Relaxed surfaces of AsF5 (P63/mmc)

Miller indices refer to the conventional cell with roughly a = 5.7 Å, c = 6.2 Å. A slab's termination, or an adsorbate's site, needn't be the most stable one. Unless it was free, the lattice is the bulk crystal's, which may come from another functional.

A (10-11) slab (6 As and 30 F atoms), relaxed in r2SCAN+rVV10:
36
Lattice="5.5706 0 0 2.7853 7.7968 0 0 0 24.7241" pbc="T T F"
F 5.571 2.616 6.909
F 5.571 0.232 7.249
F 2.785 3.614 7.863
F 4.223 5.52 8.17
F 6.919 5.52 8.17
As 5.571 1.615 8.258
F 1.458 1.132 8.929
F 4.112 1.132 8.929
As 2.785 5.008 8.865
F 5.571 2.998 9.282
F 2.785 6.388 9.893
F 2.785 4.022 10.221
F 5.571 7.485 10.738
F 5.571 5.096 10.964
F 5.571 0.69 11.604
F 1.45 2.558 12.027
F 4.121 2.558 12.027
As 5.571 6.434 12.043
As 5.571 2.031 12.681
F 4.121 5.907 12.698
F 7.02 5.907 12.698
F 5.571 7.775 13.12
F 5.571 3.369 13.76
F 5.571 0.98 13.986
F 2.785 4.443 14.503
F 2.785 2.077 14.831
F 5.571 5.467 15.443
F 4.112 7.333 15.795
F 7.029 7.333 15.795
As 2.785 3.457 15.859
As 5.571 6.85 16.467
F 1.348 2.945 16.554
F 4.223 2.945 16.554
F 2.785 4.851 16.861
F 2.785 0.436 17.475
F 5.571 5.849 17.815

A (10-10) slab (6 As and 30 F atoms), relaxed in r2SCAN+rVV10:
36
Lattice="5.5706 0 0 0 6.125 0 0 0 26.8123" pbc="T T F"
F 1.363 1.531 6.938
F 4.207 1.531 6.938
F 0 4.594 7.634
As 2.785 1.531 7.83
F 2.785 3.246 7.85
F 2.785 5.941 7.85
F 0 0.188 9.307
F 0 2.874 9.307
As 0 4.594 9.313
F 2.785 1.531 9.507
F 1.436 4.594 10.176
F 4.135 4.594 10.176
F 1.444 1.531 11.783
F 4.127 1.531 11.783
F 2.785 4.594 12.502
As 0 1.531 12.634
F 0 3.25 12.635
F 0 5.937 12.635
F 2.785 0.188 14.177
F 2.785 2.875 14.177
As 2.785 4.594 14.179
F 0 1.531 14.31
F 1.342 4.594 15.029
F 4.229 4.594 15.029
F 1.349 1.531 16.637
F 4.221 1.531 16.637
F 0 4.594 17.305
As 2.785 1.531 17.499
F 2.785 3.251 17.506
F 2.785 5.937 17.506
F 0 0.184 18.963
F 0 2.879 18.963
As 0 4.594 18.983
F 2.785 1.531 19.179
F 1.422 4.594 19.875
F 4.149 4.594 19.875

A (20-21) slab (10 As and 50 F atoms), relaxed in r2SCAN+rVV10:
60
Lattice="5.5706 0 0 2.7853 13.1658 0 0 0 25.6016" pbc="T T F"
F 5.571 3.632 6.884
F 4.208 6.771 7.353
F 6.933 6.771 7.353
F 2.785 4.833 7.485
F 5.571 1.439 7.882
As 2.785 6.411 8.166
As 5.571 3.049 8.46
F 2.785 7.97 8.881
F 5.571 4.666 9.055
F 5.571 9.364 9.128
F 1.463 2.78 9.232
F 4.108 2.78 9.232
F 4.22 12.497 9.517
F 6.921 12.497 9.517
F 2.785 5.725 9.697
F 2.785 10.59 9.831
F 5.571 7.172 10.105
As 2.785 12.227 10.342
As 5.571 8.785 10.705
F 5.571 0.695 10.885
F 5.571 10.4 11.294
F 2.785 2.027 11.41
F 4.137 8.484 11.518
F 7.004 8.484 11.518
F 1.448 5.097 11.894
F 4.122 5.097 11.894
F 2.785 11.718 11.941
F 5.571 3.182 11.963
F 5.571 12.938 12.237
As 5.571 4.754 12.663
As 2.785 1.341 12.939
F 5.571 6.323 13.365
F 2.785 2.913 13.639
F 1.337 0.998 13.707
F 4.234 0.998 13.707
F 2.785 7.542 13.661
F 4.137 10.776 14.084
F 7.004 10.776 14.084
F 5.571 4.068 14.192
F 5.571 8.861 14.308
F 2.785 5.4 14.717
As 5.571 10.476 14.897
As 2.785 7.034 15.26
F 5.571 12.088 15.497
F 2.785 8.671 15.771
F 5.571 0.369 15.904
F 4.22 6.763 16.085
F 6.921 6.763 16.085
F 1.322 3.315 16.37
F 4.248 3.315 16.37
F 2.785 1.429 16.546
F 5.571 9.896 16.473
F 2.785 11.291 16.72
As 2.785 3.045 17.142
As 2.785 12.85 17.435
F 2.785 4.655 17.72
F 5.571 1.261 18.117
F 4.208 12.489 18.249
F 6.933 12.489 18.249
F 2.785 2.463 18.717

A (11-20) slab (8 As and 40 F atoms), relaxed in r2SCAN+rVV10:
48
Lattice="6.125 0 0 0 9.6486 0 0 0 25.1382" pbc="T T F"
F 1.531 0.663 7.058
F 4.594 8.985 7.058
F 1.531 3.194 8.329
F 4.594 6.454 8.329
As 1.531 1.525 8.499
F 3.247 1.516 8.521
F 5.94 1.516 8.521
F 0.185 8.133 8.521
F 2.878 8.133 8.521
As 4.594 8.124 8.499
F 4.594 4.003 9.546
F 1.531 5.646 9.546
F 1.531 0.779 10.002
F 4.594 8.87 10.002
F 0.188 3.256 11.036
F 2.875 3.256 11.036
As 4.594 3.253 11.048
As 1.531 6.396 11.048
F 3.25 6.392 11.036
F 5.937 6.392 11.036
F 4.594 1.586 11.213
F 1.531 8.063 11.213
F 4.594 4.151 12.462
F 1.531 5.497 12.462
F 1.531 0.673 12.676
F 4.594 8.975 12.676
F 1.531 3.238 13.925
F 4.594 6.41 13.925
As 1.531 1.571 14.09
F 3.25 1.568 14.102
F 5.937 1.568 14.102
F 0.188 8.081 14.102
F 2.875 8.081 14.102
As 4.594 8.077 14.09
F 4.594 4.046 15.136
F 1.531 5.603 15.136
F 1.531 0.822 15.592
F 4.594 8.827 15.592
F 0.185 3.309 16.618
F 2.878 3.309 16.618
As 4.594 3.3 16.639
As 1.531 6.349 16.639
F 3.247 6.34 16.618
F 5.94 6.34 16.618
F 4.594 1.63 16.809
F 1.531 8.019 16.809
F 4.594 4.161 18.08
F 1.531 5.488 18.08

A (21-30) slab (12 As and 60 F atoms), relaxed in r2SCAN+rVV10:
72
Lattice="6.125 0 0 0 14.7385 0 0 0 26.1382" pbc="T T F"
F 1.531 10.452 7.109
F 4.594 9.153 7.347
F 1.531 13.173 7.898
As 1.531 11.562 8.369
F 3.247 11.559 8.391
F 5.941 11.559 8.391
F 1.531 1.005 8.763
F 0.185 8.578 8.938
F 2.878 8.578 8.938
As 4.594 8.564 8.919
F 4.594 6.891 9.049
F 4.594 14.251 8.988
F 1.531 3.693 9.652
F 1.531 11.103 9.982
As 1.531 2.066 10.063
F 3.247 2.058 10.084
F 5.941 2.058 10.084
F 4.594 9.564 10.266
F 1.531 6.32 10.382
F 0.188 13.74 10.575
F 2.875 13.74 10.575
As 4.594 13.738 10.587
F 4.594 4.688 10.678
F 4.594 12.113 10.995
F 1.531 8.99 11.609
F 1.531 1.538 11.656
As 1.531 7.319 11.731
F 3.25 7.315 11.719
F 5.937 7.315 11.719
F 4.594 0.087 11.861
F 0.188 4.21 12.275
F 2.875 4.21 12.275
As 4.594 4.211 12.287
F 1.531 11.497 12.621
F 4.594 2.598 12.74
F 4.594 10.171 12.862
F 1.531 6.673 13.276
F 1.531 14.246 13.398
F 4.594 5.347 13.518
As 1.531 12.633 13.851
F 3.25 12.634 13.863
F 5.937 12.634 13.863
F 1.531 2.019 14.278
F 0.188 9.529 14.419
F 2.875 9.529 14.419
As 4.594 9.525 14.407
F 4.594 0.568 14.482
F 4.594 7.854 14.529
F 1.531 4.731 15.143
F 1.531 12.156 15.461
As 1.531 3.106 15.551
F 3.25 3.104 15.563
F 5.937 3.104 15.563
F 4.594 10.524 15.756
F 1.531 7.28 15.872
F 0.184 0.048 16.054
F 2.878 0.048 16.054
As 4.594 0.04 16.075
F 4.594 5.741 16.156
F 4.594 13.151 16.486
F 1.531 9.953 17.089
F 1.531 2.593 17.15
As 1.531 8.28 17.219
F 3.247 8.266 17.2
F 5.94 8.266 17.2
F 4.594 1.101 17.375
F 0.184 5.285 17.747
F 2.878 5.285 17.747
As 4.594 5.282 17.77
F 4.594 3.671 18.24
F 1.531 7.691 18.791
F 4.594 6.392 19.029

A (11-22) slab (10 As and 50 F atoms), relaxed in r2SCAN+rVV10:
60
Lattice="8.2794 0 0 0 9.6486 0 0 0 24.4362" pbc="T T F"
F 6.596 5.6 6.985
F 4.42 6.633 6.977
F 0.28 7.84 6.977
F 2.456 8.873 6.985
F 1.717 6.3 8.122
As 5.712 6.501 8.092
As 1.573 7.972 8.092
F 5.857 8.173 8.122
F 4.737 0.819 9.019
F 2.433 1.516 9.045
F 6.573 3.308 9.045
F 0.597 4.006 9.019
F 4.712 5.684 9.163
F 7.001 6.385 9.225
F 2.862 8.088 9.225
F 0.572 8.789 9.163
As 3.755 1.59 10.139
F 7.85 1.56 10.102
As 7.895 3.235 10.139
F 3.71 3.264 10.102
F 0.695 6.395 11.008
F 4.835 8.078 11.008
F 2.944 5.576 11.183
F 7.084 8.897 11.183
F 2.857 0.735 11.268
F 5.066 1.642 11.253
F 0.927 3.182 11.253
F 6.997 4.089 11.268
As 1.916 6.4 12.218
F 6.056 6.398 12.218
F 1.916 8.075 12.218
As 6.056 8.073 12.218
F 0.974 0.735 13.168
F 7.045 1.642 13.183
F 2.905 3.182 13.183
F 5.114 4.089 13.168
F 0.887 5.576 13.253
F 5.027 8.897 13.253
F 3.137 6.395 13.428
F 7.276 8.078 13.428
As 0.077 1.59 14.298
F 4.262 1.56 14.334
As 4.217 3.235 14.298
F 0.122 3.264 14.334
F 5.11 6.385 15.211
F 0.97 8.088 15.211
F 7.4 5.684 15.273
F 3.26 8.789 15.273
F 7.374 0.819 15.418
F 1.398 1.516 15.391
F 5.538 3.308 15.391
F 3.235 4.006 15.418
F 2.115 6.3 16.315
As 6.399 6.501 16.345
As 2.259 7.972 16.345
F 6.254 8.173 16.315
F 5.515 5.6 17.451
F 7.692 6.633 17.459
F 3.552 7.84 17.459
F 1.376 8.873 17.451

A (21-31) slab (12 As and 60 F atoms), relaxed in r2SCAN+rVV10:
72
Lattice="8.2794 0 0 -1.0909 11.3764 0 0 0 25.9444" pbc="T T F"
F 3.307 2.173 7.029
F 4.731 5.069 7.694
F 2.174 0.264 7.986
F 2.447 4.689 8.371
F 2.845 7.063 8.396
As 3.331 1.406 8.522
F 4.464 0.178 8.694
F -0.521 5.847 8.704
As 3.727 5.718 8.873
F 4.485 2.535 9.109
F 0.957 8.888 9.152
F 5.001 6.737 9.412
F 2.257 1.921 9.706
F 6.493 4.229 9.952
F 7.074 8.461 10.103
F -0.911 10.855 10.106
As -0.429 5.232 10.264
F 4.298 9.539 10.252
F 3.614 5.075 10.418
As 0.086 9.545 10.426
F 0.529 3.88 10.516
F 0.914 6.256 10.585
F 1.393 10.609 10.771
F 6.71 1.425 10.94
F 2.925 7.882 11.305
F 4.473 0.858 11.586
F 7.044 5.909 11.568
As 4.208 8.911 11.806
F 4.659 3.209 12.043
F 0.195 8.939 11.985
As 5.698 1.903 12.19
F 1.506 2.113 12.295
F 5.1 7.575 12.281
F 5.491 9.948 12.289
F 6.931 2.944 12.782
F 2.889 4.968 12.984
F 3.209 9.601 12.96
F 0.258 0.249 13.162
F 5.682 1.08 13.649
F 0.606 4.621 13.655
F 0.997 6.994 13.664
As 1.49 1.29 13.755
F 1.439 11.36 13.901
F 5.902 5.631 13.959
As 1.889 5.658 14.139
F 2.716 2.335 14.358
F 7.333 8.661 14.376
F 3.173 6.687 14.639
F 0.478 1.768 15.005
F 4.704 3.96 15.173
F 5.183 8.313 15.36
F 5.569 10.689 15.429
As 6.011 5.024 15.519
F 2.484 9.495 15.527
F 1.8 5.031 15.692
As 6.527 9.337 15.681
F 7.008 3.715 15.838
F 7.303 6.108 15.841
F -0.396 10.341 15.992
F 4.931 1.272 16.238
F 1.096 7.833 16.532
F 2.703 0.658 16.835
F 5.14 5.681 16.793
As 2.37 8.852 17.072
F 6.619 8.722 17.24
F 2.724 3.015 17.25
As 3.857 1.787 17.422
F 3.253 7.507 17.548
F 3.65 9.881 17.574
F 5.014 2.929 17.958
F 1.367 9.5 18.251
F 3.882 1.02 18.915

A (11-21) slab (10 As and 50 F atoms), relaxed in r2SCAN+rVV10:
60
Lattice="8.2794 0 0 2.6572 7.8414 0 0 0 27.9315" pbc="T T F"
F 6.551 5.734 6.982
F 4.21 5.373 7.488
F 9.612 6.114 8.179
As 5.555 6.061 8.293
F 4.785 7.554 8.291
F 8.393 4.162 8.884
F 6.868 6.762 9.15
F 8.421 1.114 9.438
F 2.43 3.735 9.376
F 5.421 4.892 9.49
As 9.71 5.077 9.495
F 2.742 5.999 10.124
F 6.257 0.442 10.239
F 3.441 1.48 10.663
As 7.534 1.424 10.828
F 6.529 2.765 10.813
F 8.853 5.366 10.906
F 4.778 7.419 11.293
F 8.824 2.385 11.438
As 3.402 0.479 12.01
F 4.825 4.421 12.021
F 6.991 6.932 12.095
F 7.644 0.448 12.188
F 2.575 3.768 12.545
F 4.678 1.386 12.719
F 2.414 0.843 13.313
As 3.801 4.69 13.32
F 7.943 4.77 13.313
F 2.793 6.028 13.325
F 6.688 2.792 13.84
F 5.032 5.611 14.091
F 8.927 2.374 14.607
F 3.777 3.633 14.618
As 7.918 3.712 14.612
F 9.306 7.56 14.618
F 7.042 7.017 15.213
F 9.145 4.634 15.386
F 1.419 0.114 15.744
F 4.729 1.471 15.837
As 5.661 0.082 15.922
F 6.895 3.982 15.91
F 2.896 6.018 16.494
F 6.942 0.983 16.638
F 2.866 3.037 17.026
F 5.19 5.638 17.118
As 4.185 6.978 17.103
F 8.278 6.923 17.269
F 2.806 0.12 17.693
F 8.977 2.404 17.808
As 2.01 3.326 18.437
F 6.298 3.511 18.442
F 3.298 7.289 18.493
F 9.29 4.668 18.555
F 4.851 1.641 18.782
F 3.327 4.241 19.047
F 6.935 0.849 19.64
As 6.164 2.342 19.639
F 2.107 2.289 19.753
F 7.509 3.03 20.443
F 5.168 2.669 20.949

A (11-23) slab (14 As and 70 F atoms), relaxed in r2SCAN+rVV10:
84
Lattice="9.6486 0 0 4.8243 10.3604 0 0 0 27.3571" pbc="T T F"
F 3.094 3.849 6.777
F 4.122 5.887 7.511
F 11.448 7.63 7.796
As 3.174 4.709 8.246
F 11.145 4.787 8.304
F 10.422 9.758 8.269
F 7.842 1.295 8.669
F 3.928 3.409 8.997
F 8.757 3.481 9.107
As 11.324 8.658 9.16
F 12.997 8.78 9.216
F 6.34 5.247 9.502
F 3.246 5.599 9.718
F 5.633 7.509 9.911
As 7.941 2.336 10.024
F 10.507 7.456 9.998
F 6.267 2.388 10.109
F 8.118 9.242 10.264
F 11.218 9.678 10.541
F 3.994 1.148 10.675
F 8.838 1.182 10.849
As 6.413 6.339 10.825
F 8.088 6.302 10.777
F 1.538 3.057 10.935
F 8.028 3.368 11.399
F 10.424 5.256 11.531
F 6.374 10.312 11.536
As 8.049 10.332 11.588
F 5.563 5.243 11.767
F 12.921 7.191 11.832
F 6.467 7.418 12.164
F 3.267 3.999 12.313
As 11.241 4.042 12.347
F 13.703 9.374 12.449
F 8.909 9.236 12.522
F 6.437 0.875 12.679
F 3.175 1.044 12.933
F 10.392 2.873 13.195
F 11.214 8.118 13.242
F 5.56 3.028 13.28
As 12.888 8.152 13.256
F 8.005 4.965 13.602
F 11.292 5.027 13.755
As 6.409 1.84 14.101
F 8.084 1.873 14.115
F 4.089 6.964 14.077
F 8.905 7.119 14.162
F 6.474 8.947 14.424
F 12.86 9.116 14.678
F 0.739 0.755 14.835
F 5.594 0.617 14.908
As 8.056 5.949 15.01
F 6.382 5.993 15.044
F 3.181 2.573 15.193
F 6.376 2.801 15.525
F 4.085 4.749 15.59
F 8.873 4.735 15.826
As 6.424 10.02 15.769
F 8.099 10.039 15.821
F 11.269 6.623 15.958
F 8.11 6.934 16.422
As 3.235 3.653 16.532
F 10.459 8.809 16.508
F 11.209 3.689 16.58
F 5.655 8.844 16.682
F 8.079 0.313 16.816
F 1.531 0.749 17.094
F 13.03 7.603 17.248
As 11.356 7.656 17.333
F 4.016 2.483 17.446
F 8.791 2.536 17.359
F 6.403 4.392 17.639
F 3.308 4.745 17.855
F 6.3 1.211 18.141
As 7.973 1.334 18.197
F 10.541 6.51 18.25
F 5.721 6.582 18.36
F 11.455 8.696 18.688
F 8.875 0.234 19.088
F 8.153 5.205 19.054
As 6.474 5.283 19.111
F 7.85 2.361 19.561
F 5.527 4.104 19.846
F 6.555 6.143 20.58

A (10-12) slab (8 As and 40 F atoms), relaxed in r2SCAN+rVV10:
48
Lattice="5.5706 0 0 0 11.4286 0 0 0 25.4019" pbc="T T F"
F 2.785 2.096 6.879
F 2.785 6.202 7.877
F 1.328 3.666 7.971
F 4.243 3.666 7.971
As 2.785 2.932 8.364
F 2.785 8.556 8.371
F 2.785 1.473 9.2
As 2.785 7.156 9.298
F 0 9.103 9.534
F 1.33 6.469 9.768
F 4.241 6.469 9.768
F 2.785 3.77 9.87
F 0 2.126 10.273
F 1.433 10.797 10.469
F 4.138 10.797 10.469
F 2.785 8.11 10.731
F 0 4.445 10.897
As 0 10.072 10.952
As 0 3.006 11.755
F 0 8.683 11.891
F 1.448 2.281 12.183
F 4.122 2.281 12.183
F 2.785 5.172 12.171
F 0 11.022 12.386
F 2.785 9.465 13.016
F 0 3.886 13.231
F 1.337 6.777 13.219
F 4.234 6.777 13.219
F 2.785 0.375 13.511
As 2.785 6.052 13.647
As 2.785 10.414 14.45
F 2.785 4.613 14.505
F 0 0.948 14.671
F 1.352 9.69 14.933
F 4.218 9.69 14.933
F 2.785 6.932 15.129
F 0 5.287 15.532
F 1.455 2.589 15.634
F 4.115 2.589 15.634
F 2.785 11.383 15.868
As 0 1.902 16.104
F 0 7.585 16.202
F 0 0.501 17.031
As 0 6.126 17.038
F 1.457 5.392 17.431
F 4.113 5.392 17.431
F 0 2.856 17.525
F 0 6.961 18.523

A (10-13) slab (12 As and 60 F atoms), relaxed in r2SCAN+rVV10:
72
Lattice="5.5706 0 0 2.7853 15.7157 0 0 0 26.7617" pbc="T T F"
F 2.785 14.286 6.959
F 5.571 5.409 7.255
F 5.571 0.657 8.137
F 1.461 6.811 8.549
F 4.109 6.811 8.549
As 2.785 14.755 8.596
As 5.571 6.038 8.838
F 5.571 9.297 8.792
F 4.218 13.92 8.859
F 6.924 13.92 8.859
F 2.785 0.73 9.333
F 5.571 4.481 9.473
F 5.571 11.568 9.587
F 2.785 15.255 10.246
As 5.571 10.06 10.324
F 5.571 6.671 10.441
F 1.35 2.286 10.473
F 4.221 2.286 10.473
F 2.785 4.998 10.642
F 4.108 9.33 10.695
F 7.033 9.33 10.695
F 2.785 12.081 10.832
As 2.785 1.513 10.862
F 2.785 0.02 11.623
F 2.785 7.2 11.606
F 5.571 10.815 11.869
F 4.235 13.479 12.144
F 6.907 13.479 12.144
As 2.785 5.649 12.237
F 2.785 2.282 12.4
As 2.785 12.694 12.442
F 1.332 4.876 12.55
F 4.238 4.876 12.55
F 5.571 0.689 12.712
F 5.571 7.698 12.931
F 2.785 11.126 13.033
F 5.571 2.865 13.728
F 2.785 6.294 13.831
F 2.785 13.302 14.05
F 4.118 9.115 14.212
F 7.024 9.115 14.212
As 5.571 1.298 14.32
F 5.571 11.71 14.362
As 5.571 8.342 14.524
F 1.449 0.513 14.617
F 4.121 0.513 14.617
F 2.785 3.177 14.892
F 5.571 13.972 15.139
F 5.571 6.791 15.156
F 5.571 1.91 15.93
As 5.571 12.478 15.899
F 1.323 4.662 16.067
F 4.248 4.662 16.067
F 5.571 8.993 16.12
F 2.785 7.32 16.32
F 4.135 11.705 16.289
F 7.006 11.705 16.289
As 2.785 3.931 16.438
F 2.785 14.452 16.515
F 2.785 2.424 17.175
F 2.785 9.51 17.289
F 5.571 13.262 17.429
F 1.432 0.072 17.903
F 4.138 0.072 17.903
As 2.785 7.954 17.923
F 2.785 4.695 17.97
F 1.324 7.181 18.213
F 4.247 7.181 18.213
As 2.785 14.953 18.165
F 2.785 13.334 18.625
F 2.785 8.582 19.507
F 2.785 15.421 19.803

A (0001) slab (4 As and 20 F atoms), relaxed in r2SCAN+rVV10:
24
Lattice="5.5706 0 0 -2.7853 4.8243 0 0 0 26.5066" pbc="T T F"
F 0 3.216 6.998
F 0 1.538 8.718
As 0 3.216 8.701
F -1.453 4.055 8.718
F 1.453 4.055 8.718
F 2.785 1.608 9.957
F 0 3.216 10.425
F 1.335 0.771 11.677
F 4.236 0.771 11.677
As 2.785 1.608 11.681
F 2.785 3.283 11.677
F 0 3.216 13.107
F 2.785 1.608 13.4
F 0 1.541 14.83
As 0 3.216 14.825
F -1.45 4.054 14.83
F 1.45 4.054 14.83
F 2.785 1.608 16.081
F 0 3.216 16.549
F 1.332 0.769 17.788
F 4.238 0.769 17.788
As 2.785 1.608 17.805
F 2.785 3.286 17.788
F 2.785 1.608 19.509
